Relaxed structures: P6/mmm AlB2(10-12) on P63/m Ti3Se4(10-10)

6 cells of AlB2(10-12) on 3 of Ti3Se4(10-10), with [02-2-1] along [1-213]; the film is strained by −0.2% and −3.6% in the plane and +1.2% along its normal. The learned potential PET-MAD placed the film on the substrate, for up to three pairs of terminations. DFT then relaxed up to 6 Å on each side of the interface, with the rest of the substrate held and the rest of the film rigid, and the same atoms of each slab alone.

The interface (48 Al, 96 B, 48 Se and 36 Ti atoms), relaxed in r2SCAN+rVV10:
228
Lattice="3.568 9.8573 0 -10.704 0 0 0 0 40.96" pbc="T T F"
Se -9.812 1.861 6.778
Se -6.244 1.861 6.778
Se -2.676 1.861 6.778
Se -8.029 4.933 6.821
Se -4.461 4.933 6.821
Se -0.893 4.933 6.821
Se -4.462 8.451 7.181
Se -0.894 8.451 7.181
Se 2.674 8.451 7.181
Ti -6.245 6.661 7.543
Ti -2.677 6.661 7.543
Ti 0.891 6.661 7.543
Ti -8.03 0.998 8.325
Ti -4.462 0.998 8.325
Ti -0.894 0.998 8.325
Ti -6.246 3.801 8.407
Ti -2.678 3.801 8.407
Ti 0.89 3.801 8.407
Ti -4.46 7.875 9.703
Ti -0.892 7.875 9.703
Ti 2.676 7.875 9.703
Se -6.246 6.035 9.913
Se -2.678 6.035 9.913
Se 0.89 6.035 9.913
Se -6.246 9.776 9.871
Se -2.678 9.776 9.871
Se 0.89 9.776 9.871
Se -8.031 2.919 10.02
Se -4.463 2.919 10.02
Se -0.895 2.919 10.02
Ti -8.028 0.756 11.575
Ti -4.46 0.756 11.575
Ti -0.892 0.756 11.575
Se -4.46 8.146 12.276
Se -0.892 8.146 12.276
Se 2.676 8.146 12.276
Se -9.812 1.712 13.112
Se -6.244 1.712 13.112
Se -2.676 1.712 13.112
Ti -6.244 9.101 13.813
Ti -2.676 9.101 13.813
Ti 0.892 9.101 13.813
Se -6.244 6.899 15.271
Se -2.676 6.899 15.271
Se 0.892 6.899 15.271
Se -8.028 0 15.54
Se -4.46 0 15.54
Se -0.892 0 15.54
Ti -9.812 1.873 15.748
Ti -6.244 1.873 15.748
Ti -2.676 1.873 15.748
Se -8.028 3.682 15.689
Se -4.46 3.682 15.689
Se -0.892 3.682 15.689
Ti -8.012 6.06 16.865
Ti -4.475 6.072 16.885
Ti -0.888 6.057 16.863
Ti -6.236 8.722 17.062
Ti -2.687 8.728 17.068
Ti 0.904 8.736 17.06
Ti -0.905 3.031 18.112
Se -9.812 1.245 18.219
Se -6.241 1.244 18.249
Se -2.697 1.256 18.238
Ti -7.999 3.043 18.187
Ti -4.488 3.07 18.203
Se 0.908 4.893 18.349
Se -6.251 4.949 18.413
Se -2.685 4.934 18.377
Se -0.879 7.895 18.645
Se -4.465 7.912 18.689
Se 2.677 7.885 18.659
Ti -8.061 5.654 20.102
Ti -4.452 5.718 20.122
Ti -0.812 5.7 20.09
Se -0.911 3.175 20.681
Se -8.16 3.169 20.894
Se -4.564 3.277 20.88
Se 0.942 6.847 21.467
Se -2.631 6.578 21.65
Se -6.284 6.403 21.819
Ti -2.598 4.118 22.181
Ti 0.697 4.361 22.206
Ti -6.876 2.716 23.089
B 1.456 5.965 23.541
B -6.792 7.507 23.54
B -5.531 0.84 23.701
B -4.357 9.052 23.694
B -3.109 2.453 23.771
B -0.802 4.108 23.79
Al -2.256 8.539 23.827
B -7.161 0.636 23.997
B -4.769 2.28 24.027
B 2.357 7.261 24.049
B -5.945 8.863 24.025
B -0.079 5.584 24.096
Al -3.483 0.398 24.313
B -2.382 3.865 24.289
Al -7.054 5.356 24.299
Al -1.094 2.006 24.42
Al -4.575 7.079 24.479
Al -9.373 3.638 24.587
B -8.037 1.863 24.929
B -5.663 3.561 24.856
B -3.295 5.201 24.928
B -0.945 6.88 24.902
B -10.412 0.232 24.951
B 1.482 8.486 24.968
B -7.248 3.276 25.444
B -4.927 5.001 25.353
B -2.528 6.622 25.428
B -0.137 8.269 25.413
B -1.296 0.012 25.47
B -9.635 1.625 25.467
Al -5.904 1.388 25.816
Al 1.169 6.44 25.791
Al -7.124 8.024 25.794
Al -4.724 9.65 25.821
Al -3.587 3.068 25.852
Al -1.201 4.787 25.877
B -8.114 4.517 26.32
B -2.147 1.215 26.399
B 0.236 2.828 26.412
B -5.75 6.156 26.359
B -3.361 7.806 26.389
B -0.969 9.439 26.384
B 0.973 4.292 26.799
B -7.368 5.953 26.784
B -4.982 7.571 26.842
B -2.591 9.226 26.845
B -3.762 0.999 26.855
B -1.376 2.63 26.875
Al -0.027 0.752 27.25
Al -8.342 2.394 27.248
Al -6.009 4.064 27.202
Al -3.64 5.715 27.23
Al -1.264 7.368 27.198
Al 1.135 8.984 27.24
B -7.004 0.559 27.749
B -4.635 2.205 27.725
B -2.252 3.845 27.726
B 0.124 5.49 27.714
B 2.501 7.128 27.725
B -5.826 8.774 27.73
B -8.62 0.343 28.192
B -6.244 1.991 28.19
B -3.878 3.643 28.16
B -1.496 5.282 28.17
B 0.882 6.918 28.176
B -7.439 8.552 28.194
Al -4.886 0.126 28.64
Al -2.507 1.769 28.64
Al -0.129 3.412 28.64
Al -8.454 5.054 28.64
Al -6.075 6.697 28.64
Al -3.697 8.34 28.64
B -9.474 1.531 29.099
B -7.095 3.174 29.099
B -4.717 4.817 29.099
B -2.338 6.46 29.099
B 0.041 8.102 29.099
B 2.419 9.745 29.099
B -0.386 1.315 29.571
B -8.711 2.958 29.571
B -6.332 4.601 29.571
B -3.954 6.244 29.571
B -1.575 7.886 29.571
B 0.803 9.529 29.571
Al -7.336 1.086 30.038
Al -4.957 2.729 30.038
Al -2.578 4.372 30.038
Al -0.2 6.015 30.038
Al 2.179 7.658 30.038
Al -6.146 9.3 30.038
B -3.622 0.876 30.449
B -1.244 2.519 30.449
B 1.135 4.162 30.449
B -7.19 5.805 30.449
B -4.812 7.448 30.449
B -2.433 9.091 30.449
B -5.233 0.647 30.929
B -2.854 2.29 30.929
B -0.476 3.933 30.929
B 1.903 5.576 30.929
B -6.422 7.219 30.929
B -4.044 8.862 30.929
Al -1.486 0.444 31.406
Al -9.811 2.086 31.406
Al -7.432 3.729 31.406
Al -5.054 5.372 31.406
Al -2.675 7.015 31.406
Al -0.296 8.658 31.406
B -8.44 0.173 31.875
B -6.061 1.816 31.875
B -3.683 3.459 31.875
B -1.304 5.101 31.875
B 1.075 6.744 31.875
B -7.251 8.387 31.875
B -7.663 1.585 32.351
B -5.285 3.228 32.351
B -2.906 4.87 32.351
B -0.527 6.513 32.351
B 1.851 8.156 32.351
B -6.474 9.799 32.351
Al -3.879 1.447 33.107
Al -1.5 3.09 33.107
Al 0.878 4.733 33.107
Al -7.447 6.376 33.107
Al -5.068 8.019 33.107
Al -2.69 9.662 33.107
B -0.197 1.207 33.225
B -8.522 2.85 33.225
B -6.144 4.493 33.225
B -3.765 6.136 33.225
B -1.386 7.778 33.225
B 0.993 9.421 33.225
B -1.806 0.999 33.55
B 0.573 2.642 33.55
B -7.753 4.284 33.55
B -5.374 5.927 33.55
B -2.995 7.57 33.55
B -0.617 9.213 33.55
Al -8.823 0.748 34.229
Al -6.444 2.391 34.229
Al -4.065 4.034 34.229
Al -1.687 5.677 34.229
Al 0.692 7.32 34.229
Al 3.071 8.963 34.229

The strained slab of P6/mmm AlB2(10-12) alone (48 Al and 96 B atoms), relaxed in r2SCAN+rVV10:
144
Lattice="3.568 9.8573 0 -10.704 0 0 0 0 24" pbc="T T F"
B -5.52 0.754 6.745
B -3.142 2.397 6.746
B -0.763 4.039 6.745
B 1.616 5.683 6.746
B -6.709 7.325 6.745
B -4.331 8.969 6.746
B -7.139 0.56 7.069
B -4.761 2.202 7.069
B -2.382 3.845 7.069
B -0.003 5.487 7.069
B 2.376 7.131 7.069
B -5.95 8.774 7.069
Al -3.457 0.317 7.156
Al -1.078 1.959 7.156
Al 1.301 3.602 7.156
Al -7.024 5.245 7.156
Al -4.645 6.888 7.156
Al -2.267 8.531 7.156
B -10.422 0.21 7.939
B -8.043 1.853 7.939
B -5.663 3.497 7.939
B -3.284 5.14 7.939
B -0.905 6.782 7.939
B 1.472 8.424 7.939
B -9.647 1.631 8.427
B -7.268 3.273 8.427
B -4.889 4.917 8.427
B -2.509 6.56 8.427
B -0.132 8.203 8.428
B 2.246 9.845 8.427
Al -5.948 1.415 8.791
Al -3.57 3.058 8.791
Al -1.191 4.701 8.791
Al 1.188 6.344 8.791
Al -7.138 7.987 8.791
Al -4.759 9.63 8.791
B -2.158 1.186 9.39
B 0.22 2.829 9.391
B -8.105 4.472 9.39
B -5.727 6.114 9.39
B -3.349 7.757 9.391
B -0.97 9.401 9.391
B -3.77 0.967 9.856
B -1.392 2.61 9.857
B 0.987 4.253 9.857
B -7.339 5.895 9.857
B -4.961 7.538 9.857
B -2.582 9.18 9.856
Al -0.058 0.737 10.194
Al -8.384 2.38 10.194
Al -6.005 4.023 10.194
Al -3.626 5.666 10.194
Al -1.248 7.309 10.194
Al 1.131 8.952 10.194
B -7.013 0.53 10.733
B -4.635 2.173 10.733
B -2.256 3.817 10.733
B 0.122 5.459 10.733
B 2.501 7.102 10.733
B -5.825 8.745 10.733
B -8.627 0.313 11.195
B -6.249 1.956 11.195
B -3.87 3.599 11.195
B -1.492 5.242 11.195
B 0.887 6.884 11.195
B -7.439 8.527 11.195
Al -4.884 0.095 11.653
Al -2.505 1.738 11.653
Al -0.127 3.381 11.653
Al -8.452 5.024 11.653
Al -6.073 6.666 11.653
Al -3.695 8.309 11.653
B -9.472 1.5 12.113
B -7.093 3.143 12.113
B -4.714 4.786 12.113
B -2.336 6.429 12.113
B 0.043 8.072 12.113
B 2.422 9.714 12.113
B -0.384 1.284 12.585
B -8.709 2.927 12.585
B -6.33 4.57 12.585
B -3.951 6.213 12.585
B -1.573 7.855 12.585
B 0.806 9.498 12.585
Al -7.333 1.055 13.052
Al -4.955 2.698 13.052
Al -2.576 4.341 13.052
Al -0.198 5.984 13.052
Al 2.181 7.627 13.052
Al -6.144 9.27 13.052
B -3.62 0.845 13.463
B -1.241 2.488 13.463
B 1.137 4.131 13.463
B -7.188 5.774 13.463
B -4.809 7.417 13.463
B -2.431 9.06 13.463
B -5.231 0.617 13.943
B -2.852 2.26 13.943
B -0.474 3.902 13.943
B 1.905 5.545 13.943
B -6.42 7.188 13.943
B -4.041 8.831 13.943
Al -1.483 0.413 14.42
Al -9.809 2.055 14.42
Al -7.43 3.698 14.42
Al -5.051 5.341 14.42
Al -2.673 6.984 14.42
Al -0.294 8.627 14.42
B -8.438 0.142 14.888
B -6.059 1.785 14.888
B -3.68 3.428 14.888
B -1.302 5.071 14.888
B 1.077 6.713 14.888
B -7.248 8.356 14.888
B -7.661 1.554 15.365
B -5.282 3.197 15.365
B -2.904 4.84 15.365
B -0.525 6.482 15.365
B 1.854 8.125 15.365
B -6.472 9.768 15.365
Al -3.877 1.416 16.121
Al -1.498 3.059 16.121
Al 0.881 4.702 16.121
Al -7.445 6.345 16.121
Al -5.066 7.988 16.121
Al -2.687 9.631 16.121
B -0.195 1.176 16.239
B -8.52 2.819 16.239
B -6.141 4.462 16.239
B -3.763 6.105 16.239
B -1.384 7.747 16.239
B 0.995 9.39 16.239
B -1.804 0.968 16.563
B 0.575 2.611 16.563
B -7.751 4.253 16.563
B -5.372 5.896 16.563
B -2.993 7.539 16.563
B -0.614 9.182 16.563
Al -8.82 0.718 17.243
Al -6.442 2.361 17.243
Al -4.063 4.003 17.243
Al -1.684 5.646 17.243
Al 0.694 7.289 17.243
Al 3.073 8.932 17.243

The interface (48 Al, 96 B, 48 Se and 36 Ti atoms), relaxed in r2SCAN+rVV10:
228
Lattice="3.568 9.8573 0 -10.704 0 0 0 0 40.96" pbc="T T F"
Se -9.812 1.861 6.801
Se -6.244 1.861 6.801
Se -2.676 1.861 6.801
Se -8.029 4.933 6.845
Se -4.461 4.933 6.845
Se -0.893 4.933 6.845
Se -4.462 8.451 7.205
Se -0.894 8.451 7.205
Se 2.674 8.451 7.205
Ti -6.245 6.661 7.567
Ti -2.677 6.661 7.567
Ti 0.891 6.661 7.567
Ti -8.03 0.998 8.349
Ti -4.462 0.998 8.349
Ti -0.894 0.998 8.349
Ti -6.246 3.801 8.431
Ti -2.678 3.801 8.431
Ti 0.89 3.801 8.431
Ti -4.46 7.875 9.726
Ti -0.892 7.875 9.726
Ti 2.676 7.875 9.726
Se -6.246 6.035 9.937
Se -2.678 6.035 9.937
Se 0.89 6.035 9.937
Se -6.246 9.776 9.895
Se -2.678 9.776 9.895
Se 0.89 9.776 9.895
Se -8.031 2.919 10.043
Se -4.463 2.919 10.043
Se -0.895 2.919 10.043
Ti -8.028 0.756 11.598
Ti -4.46 0.756 11.598
Ti -0.892 0.756 11.598
Se -4.46 8.146 12.3
Se -0.892 8.146 12.3
Se 2.676 8.146 12.3
Se -9.812 1.712 13.136
Se -6.244 1.712 13.136
Se -2.676 1.712 13.136
Ti -6.244 9.101 13.837
Ti -2.676 9.101 13.837
Ti 0.892 9.101 13.837
Se -6.244 6.899 15.295
Se -2.676 6.899 15.295
Se 0.892 6.899 15.295
Se -8.028 0 15.563
Se -4.46 0 15.563
Se -0.892 0 15.563
Se -8.028 3.682 15.713
Se -4.46 3.682 15.713
Se -0.892 3.682 15.713
Ti -9.812 1.873 15.772
Ti -6.244 1.873 15.772
Ti -2.676 1.873 15.772
Ti -8.022 6.046 16.885
Ti -4.451 6.057 16.892
Ti -0.907 6.055 16.889
Ti -6.243 8.73 17.08
Ti -2.683 8.735 17.081
Ti 0.897 8.729 17.089
Ti -8.052 3.037 18.165
Ti -4.421 3.046 18.198
Ti -0.908 3.058 18.203
Se -9.835 1.241 18.251
Se -2.662 1.236 18.269
Se -6.239 1.256 18.266
Se -6.237 4.897 18.397
Se -2.675 4.928 18.416
Se 0.884 4.926 18.398
Se -4.464 7.897 18.684
Se -0.898 7.891 18.669
Se 2.688 7.876 18.67
Ti -4.469 5.695 20.082
Ti -0.906 5.684 20.124
Ti -7.984 5.663 20.151
Se -8.216 3.134 20.767
Se -4.278 3.207 20.959
Se -0.866 3.301 20.971
Se 0.867 6.758 21.515
Se -2.691 6.647 21.683
Se -6.228 6.673 21.652
Ti -6.338 4.134 21.908
Ti 0.957 4.334 22.436
Ti -2.468 4.13 22.878
Al -5.038 2.807 23.757
Al -0.191 6.4 23.836
Al -1.82 0.684 23.893
Al 0.653 2.175 23.939
Al -5.435 5.651 24.033
Al -2.947 7.188 24.108
Al -0.62 8.964 24.078
Al -7.656 4.014 24.178
B -0.623 4.193 24.279
B -3.05 2.557 24.399
B -5.467 0.897 24.526
B 1.698 5.822 24.562
B -4.288 9.12 24.624
B -6.686 7.509 24.689
B -1.477 2.837 24.847
B 0.91 4.415 24.942
B -2.684 9.345 24.912
B -3.88 1.203 24.973
B -7.43 6.095 25.034
B -5.056 7.704 24.965
Al 1.92 7.929 25.14
Al -6.389 9.559 25.084
Al -7.517 1.315 25.252
Al -2.919 4.676 25.43
B -0.621 1.571 25.752
B -8.964 3.181 25.873
B -6.585 4.859 25.933
B -4.228 6.511 25.944
B -1.827 8.141 25.875
B 0.55 9.826 25.878
B -1.402 0.174 26.288
B -9.738 1.775 26.3
B -7.342 3.414 26.315
B -2.605 6.728 26.349
B -0.217 8.386 26.312
B -4.976 5.074 26.356
Al -2.787 2.082 26.721
Al -0.411 3.741 26.664
Al -5.133 0.446 26.753
Al 1.923 5.358 26.755
Al -6.346 6.949 26.838
Al -3.942 8.6 26.809
B -8.893 0.589 27.224
B -6.498 2.229 27.234
B -1.743 5.532 27.238
B 0.63 7.186 27.232
B 3.005 8.838 27.238
B -4.122 3.879 27.252
B -7.287 0.828 27.711
B -4.893 2.462 27.707
B -2.516 4.115 27.712
B -0.134 5.761 27.692
B 2.226 7.429 27.717
B -6.096 9.045 27.71
Al -0.309 1.052 28.129
Al -8.638 2.686 28.127
Al -6.227 4.304 28.117
Al -1.463 7.607 28.106
Al 0.886 9.27 28.14
Al -3.873 5.975 28.168
B -4.046 1.268 28.631
B -1.659 2.903 28.591
B 0.714 4.55 28.606
B -7.621 6.205 28.61
B -5.242 7.849 28.623
B -2.856 9.478 28.603
B -2.436 1.489 29.069
B -0.057 3.131 29.069
B -8.383 4.774 29.069
B -6.004 6.417 29.069
B -3.626 8.06 29.069
B -1.247 9.703 29.069
Al -8.551 0.083 29.532
Al -6.173 1.725 29.532
Al -3.794 3.368 29.532
Al -1.415 5.011 29.532
Al 0.963 6.654 29.532
Al -7.362 8.297 29.532
B -1.588 0.299 29.976
B -9.913 1.942 29.976
B -7.535 3.585 29.976
B -5.156 5.228 29.976
B -2.777 6.871 29.976
B -0.399 8.514 29.976
B 0.022 0.527 30.474
B -8.303 2.17 30.474
B -5.924 3.813 30.474
B -3.546 5.456 30.474
B -1.167 7.099 30.474
B 1.212 8.742 30.474
Al -3.722 0.745 30.934
Al -1.344 2.388 30.934
Al 1.035 4.031 30.934
Al -7.29 5.674 30.934
Al -4.912 7.317 30.934
Al -2.533 8.96 30.934
B -7.436 0.966 31.334
B -5.058 2.609 31.334
B -2.679 4.252 31.334
B -0.301 5.894 31.334
B 2.078 7.537 31.334
B -6.247 9.18 31.334
B -5.818 1.181 31.777
B -3.44 2.824 31.777
B -1.061 4.467 31.777
B 1.318 6.11 31.777
B -7.008 7.753 31.777
B -4.629 9.396 31.777
Al -9.639 1.47 32.328
Al -7.26 3.113 32.328
Al -4.882 4.756 32.328
Al -2.503 6.399 32.328
Al -0.124 8.041 32.328
Al 2.254 9.684 32.328
B -5.003 0.015 32.758
B -2.624 1.657 32.758
B -0.245 3.3 32.758
B -8.571 4.943 32.758
B -6.192 6.586 32.758
B -3.813 8.229 32.758
B -3.423 0.278 33.289
B -1.045 1.92 33.289
B -9.37 3.563 33.289
B -6.991 5.206 33.289
B -4.613 6.849 33.289
B -2.234 8.492 33.289
Al -7.182 0.465 33.752
Al -4.803 2.108 33.752
Al -2.425 3.75 33.752
Al -0.046 5.393 33.752
Al 2.332 7.036 33.752
Al -5.993 8.679 33.752
B -0.165 0.669 34.152
B -8.491 2.312 34.152
B -6.112 3.955 34.152
B -3.733 5.597 34.152
B -1.355 7.24 34.152
B 1.024 8.883 34.152
B -9.233 0.847 34.421
B -6.854 2.489 34.421
B -4.476 4.132 34.421
B -2.097 5.775 34.421
B 0.282 7.418 34.421
B 2.66 9.061 34.421

The strained slab of P6/mmm AlB2(10-12) alone (48 Al and 96 B atoms), relaxed in r2SCAN+rVV10:
144
Lattice="3.568 9.8573 0 -10.704 0 0 0 0 24" pbc="T T F"
Al -7.447 1.07 6.635
Al -2.691 4.357 6.642
Al 2.068 7.641 6.636
Al -5.07 2.716 6.658
Al -0.313 6.001 6.657
Al -6.26 9.287 6.657
Al -1.745 0.473 6.997
Al 0.617 2.113 6.99
Al -7.699 3.755 6.997
Al -5.322 5.399 6.994
Al -2.94 7.048 6.99
Al -0.574 8.681 6.992
B -5.415 0.684 7.105
B -3.034 2.324 7.101
B -0.658 3.971 7.108
B 1.722 5.61 7.101
B -6.602 7.254 7.103
B -4.226 8.899 7.106
B -3.904 1.044 7.676
B -1.531 2.695 7.686
B 0.852 4.332 7.68
B -7.476 5.978 7.681
B -5.095 7.618 7.68
B -2.721 9.267 7.686
B -0.75 1.57 8.771
B -9.073 3.209 8.766
B -6.695 4.855 8.768
B -4.315 6.495 8.766
B -1.939 8.141 8.769
B 0.442 9.78 8.764
B -1.504 0.121 9.172
B -9.829 1.763 9.17
B -7.45 3.407 9.172
B -5.072 5.049 9.171
B -2.693 6.692 9.17
B -0.315 8.335 9.171
Al -5.292 0.44 9.499
Al -2.912 2.083 9.499
Al -0.535 3.726 9.499
Al 1.845 5.369 9.498
Al -6.481 7.012 9.498
Al -4.102 8.655 9.499
B -8.969 0.554 10.077
B -6.591 2.197 10.078
B -4.212 3.839 10.076
B -1.833 5.483 10.077
B 0.545 7.125 10.077
B 2.924 8.768 10.078
B -7.36 0.778 10.528
B -4.98 2.42 10.527
B -2.602 4.064 10.528
B -0.223 5.706 10.527
B 2.155 7.349 10.528
B -6.17 8.992 10.527
Al -0.368 0.99 10.91
Al -8.694 2.632 10.91
Al -6.315 4.276 10.91
Al -3.936 5.918 10.91
Al -1.558 7.561 10.91
Al 0.821 9.204 10.91
B -4.126 1.21 11.448
B -1.748 2.854 11.45
B 0.631 4.496 11.449
B -7.695 6.139 11.449
B -5.316 7.782 11.449
B -2.937 9.425 11.449
B -2.513 1.425 11.886
B -0.134 3.067 11.886
B -8.46 4.71 11.886
B -6.081 6.353 11.886
B -3.702 7.996 11.886
B -1.323 9.639 11.886
Al -8.628 0.018 12.349
Al -6.249 1.661 12.349
Al -3.871 3.304 12.349
Al -1.492 4.947 12.349
Al 0.887 6.59 12.349
Al -7.439 8.233 12.349
B -1.665 0.235 12.793
B -9.99 1.878 12.793
B -7.612 3.521 12.793
B -5.233 5.164 12.793
B -2.854 6.806 12.793
B -0.476 8.449 12.793
B -0.054 0.463 13.291
B -8.38 2.106 13.291
B -6.001 3.749 13.291
B -3.622 5.392 13.291
B -1.244 7.035 13.291
B 1.135 8.677 13.291
Al -3.799 0.681 13.751
Al -1.421 2.324 13.751
Al 0.958 3.967 13.751
Al -7.367 5.61 13.751
Al -4.988 7.253 13.751
Al -2.61 8.896 13.751
B -7.513 0.902 14.152
B -5.135 2.544 14.152
B -2.756 4.187 14.152
B -0.377 5.83 14.152
B 2.002 7.473 14.152
B -6.324 9.116 14.152
B -5.895 1.117 14.595
B -3.517 2.76 14.595
B -1.138 4.403 14.595
B 1.241 6.046 14.595
B -7.084 7.689 14.595
B -4.706 9.331 14.595
Al -9.716 1.406 15.146
Al -7.337 3.049 15.146
Al -4.958 4.691 15.146
Al -2.58 6.334 15.146
Al -0.201 7.977 15.146
Al 2.178 9.62 15.146
B -2.701 1.593 15.576
B -0.322 3.236 15.576
B -8.647 4.879 15.576
B -6.269 6.522 15.576
B -3.89 8.165 15.576
B -1.511 9.808 15.576
B -3.5 0.213 16.106
B -1.121 1.856 16.106
B 1.257 3.499 16.106
B -7.068 5.142 16.106
B -4.689 6.785 16.106
B -2.311 8.428 16.106
Al -7.259 0.401 16.569
Al -4.88 2.043 16.569
Al -2.502 3.686 16.569
Al -0.123 5.329 16.569
Al 2.256 6.972 16.569
Al -6.07 8.615 16.569
B -0.242 0.605 16.97
B -8.567 2.248 16.97
B -6.189 3.89 16.97
B -3.81 5.533 16.97
B -1.431 7.176 16.97
B 0.947 8.819 16.97
B -9.31 0.782 17.238
B -6.931 2.425 17.238
B -4.552 4.068 17.238
B -2.174 5.711 17.238
B 0.205 7.354 17.238
B 2.584 8.997 17.238

The interface (48 Al, 96 B, 48 Se and 36 Ti atoms), relaxed in r2SCAN+rVV10:
228
Lattice="3.568 9.8573 0 -10.704 0 0 0 0 40.96" pbc="T T F"
Ti -8.022 5.456 6.591
Ti -4.454 5.456 6.591
Ti -0.886 5.456 6.591
Se -8.029 3.107 6.849
Se -4.461 3.107 6.849
Se -0.893 3.107 6.849
Se -6.24 6.734 7.702
Se -2.672 6.734 7.702
Se 0.896 6.734 7.702
Ti -6.242 4.183 8.402
Ti -2.674 4.183 8.402
Ti 0.894 4.183 8.402
Se -9.814 1.992 9.882
Se -6.246 1.992 9.882
Se -2.678 1.992 9.882
Se -8.029 4.961 10.168
Se -4.461 4.961 10.168
Se -0.893 4.961 10.168
Se -4.46 8.645 10.314
Se -0.892 8.645 10.314
Se 2.676 8.645 10.314
Ti -6.242 6.846 10.396
Ti -2.674 6.846 10.396
Ti 0.894 6.846 10.396
Ti -8.028 1.151 11.469
Ti -4.46 1.151 11.469
Ti -0.892 1.151 11.469
Ti -6.244 3.812 11.671
Ti -2.676 3.812 11.671
Ti 0.892 3.812 11.671
Se -6.244 6.175 12.85
Se -2.676 6.175 12.85
Se 0.892 6.175 12.85
Ti -4.46 7.984 12.791
Ti -0.892 7.984 12.791
Ti 2.676 7.984 12.791
Se -9.812 0 12.999
Se -6.244 0 12.999
Se -2.676 0 12.999
Se -8.028 2.958 13.268
Se -4.46 2.958 13.268
Se -0.892 2.958 13.268
Ti -8.028 0.756 14.725
Ti -4.46 0.756 14.725
Ti -0.892 0.756 14.725
Se -4.46 8.146 15.426
Se -0.892 8.146 15.426
Se 2.676 8.146 15.426
Se -9.812 1.712 16.263
Se -6.244 1.712 16.263
Se -2.676 1.712 16.263
Ti -6.244 9.101 16.964
Ti -2.676 9.101 16.964
Ti 0.892 9.101 16.964
Se -6.243 6.885 18.443
Se -2.653 6.87 18.412
Se 0.872 6.891 18.411
Se -4.479 0.05 18.648
Se -8.019 0.048 18.658
Se -0.89 0.02 18.686
Se -8.052 3.739 18.713
Se -4.45 3.757 18.706
Ti -9.821 1.908 18.902
Ti -6.24 1.944 18.883
Ti -2.684 1.912 18.911
Se -0.883 3.692 18.909
Ti -8.074 6.001 20.022
Ti -4.437 6.063 19.997
Ti -0.863 6.074 20.046
Ti -2.691 8.775 20.116
Ti 0.825 8.782 20.137
Ti -6.157 8.768 20.173
Ti -4.479 3.098 21.103
Ti -8.093 3.166 21.14
Se -9.762 1.252 21.359
Se -6.289 1.296 21.388
Se -2.731 1.264 21.385
Ti -0.813 3.074 21.433
Se -6.252 4.911 21.617
Se -2.672 4.882 21.599
Se 0.897 5.028 21.657
Se 2.677 7.943 21.658
Se -0.945 7.971 21.746
Se -4.453 7.833 21.829
Al -1.882 4.439 23.943
Al -6.59 1.092 23.994
Al -1.505 1.663 23.991
Al 0.819 3.226 23.996
Al -7.484 4.883 24.044
Al -2.646 8.242 24.017
Al -5.189 6.538 24.055
Al -7.798 7.633 24.121
Al -0.388 9.849 24.065
B -3.884 4.768 24.64
B -8.606 1.45 24.652
B -6.227 3.087 24.68
B -1.473 6.402 24.663
B 0.892 8.036 24.708
B 3.287 9.672 24.661
B -10.214 1.235 24.993
B -7.827 2.854 25.043
B -5.467 4.506 25.02
B -3.085 6.171 25.002
B 1.684 9.451 25.011
Al -4.119 2.634 25.092
B -0.695 7.804 25.069
Al 0.63 5.944 25.207
Al -5.338 9.255 25.272
B -3.978 7.456 25.824
B -2.771 0.872 25.868
B -0.389 2.491 25.874
B -8.708 4.127 25.896
B -6.35 5.778 25.899
B -1.579 9.066 25.922
B -2.005 2.289 26.304
B 0.374 3.916 26.316
B -4.366 0.623 26.363
B -7.944 5.542 26.369
B -5.568 7.184 26.351
B -3.187 8.843 26.353
Al -0.627 0.364 26.811
Al -8.932 2.002 26.814
Al -6.573 3.626 26.83
Al -4.162 5.281 26.807
Al -1.823 6.916 26.82
Al 0.583 8.582 26.842
B -7.6 0.169 27.277
B -5.224 1.821 27.273
B -2.849 3.458 27.263
B -0.459 5.101 27.258
B 1.913 6.745 27.279
B -6.414 8.383 27.268
B -2.069 4.864 27.743
B -6.827 1.578 27.755
B -4.443 3.214 27.771
B 0.321 6.496 27.779
B 2.69 8.15 27.756
B -5.63 9.786 27.765
Al -0.746 3.03 28.112
Al -6.685 6.311 28.144
Al -1.932 9.603 28.141
Al -3.115 1.379 28.16
Al 1.649 4.655 28.169
Al -4.296 7.944 28.163
B -10.063 1.149 28.643
B -5.305 4.438 28.649
B -7.678 2.784 28.678
B -2.924 6.076 28.66
B -0.546 7.718 28.653
B 1.833 9.363 28.659
B -0.967 0.929 29.11
B -9.292 2.572 29.11
B -6.913 4.215 29.11
B -4.535 5.857 29.11
B -2.156 7.5 29.11
B 0.223 9.143 29.11
Al -7.934 0.692 29.573
Al -5.556 2.335 29.573
Al -3.177 3.978 29.573
Al -0.798 5.62 29.573
Al 1.581 7.263 29.573
Al -6.745 8.906 29.573
B -4.193 0.475 30.017
B -1.815 2.118 30.017
B 0.564 3.761 30.017
B -7.761 5.404 30.017
B -5.383 7.047 30.017
B -3.004 8.69 30.017
B -5.804 0.247 30.515
B -3.425 1.89 30.515
B -1.047 3.533 30.515
B 1.332 5.176 30.515
B -6.993 6.819 30.515
B -4.615 8.462 30.515
Al -2.059 0.029 30.975
Al 0.32 1.672 30.975
Al -8.006 3.315 30.975
Al -5.627 4.958 30.975
Al -3.248 6.6 30.975
Al -0.87 8.243 30.975
B -6.67 1.452 31.375
B -4.292 3.094 31.375
B -1.913 4.737 31.375
B 0.466 6.38 31.375
B 2.844 8.023 31.375
B -5.481 9.666 31.375
B -8.288 1.236 31.818
B -5.91 2.879 31.818
B -3.531 4.522 31.818
B -1.152 6.165 31.818
B 1.226 7.808 31.818
B -7.099 9.45 31.818
Al -4.468 0.947 32.369
Al -2.089 2.59 32.369
Al 0.289 4.233 32.369
Al -8.036 5.876 32.369
Al -5.657 7.519 32.369
Al -3.279 9.162 32.369
B -0.779 0.76 32.8
B -9.104 2.403 32.8
B -6.725 4.046 32.8
B -4.347 5.689 32.8
B -1.968 7.331 32.8
B 0.41 8.974 32.8
B -2.358 0.497 33.33
B 0.02 2.14 33.33
B -8.305 3.783 33.33
B -5.926 5.425 33.33
B -3.548 7.068 33.33
B -1.169 8.711 33.33
Al -9.303 0.31 33.792
Al -6.925 1.953 33.792
Al -4.546 3.596 33.792
Al -2.167 5.238 33.792
Al 0.211 6.881 33.792
Al 2.59 8.524 33.792
B -5.616 0.106 34.193
B -3.237 1.748 34.193
B -0.859 3.391 34.193
B 1.52 5.034 34.193
B -6.806 6.677 34.193
B -4.427 8.32 34.193
B -4.874 1.571 34.462
B -2.495 3.214 34.462
B -0.117 4.856 34.462
B 2.262 6.499 34.462
B -6.063 8.142 34.462
B -3.684 9.785 34.462
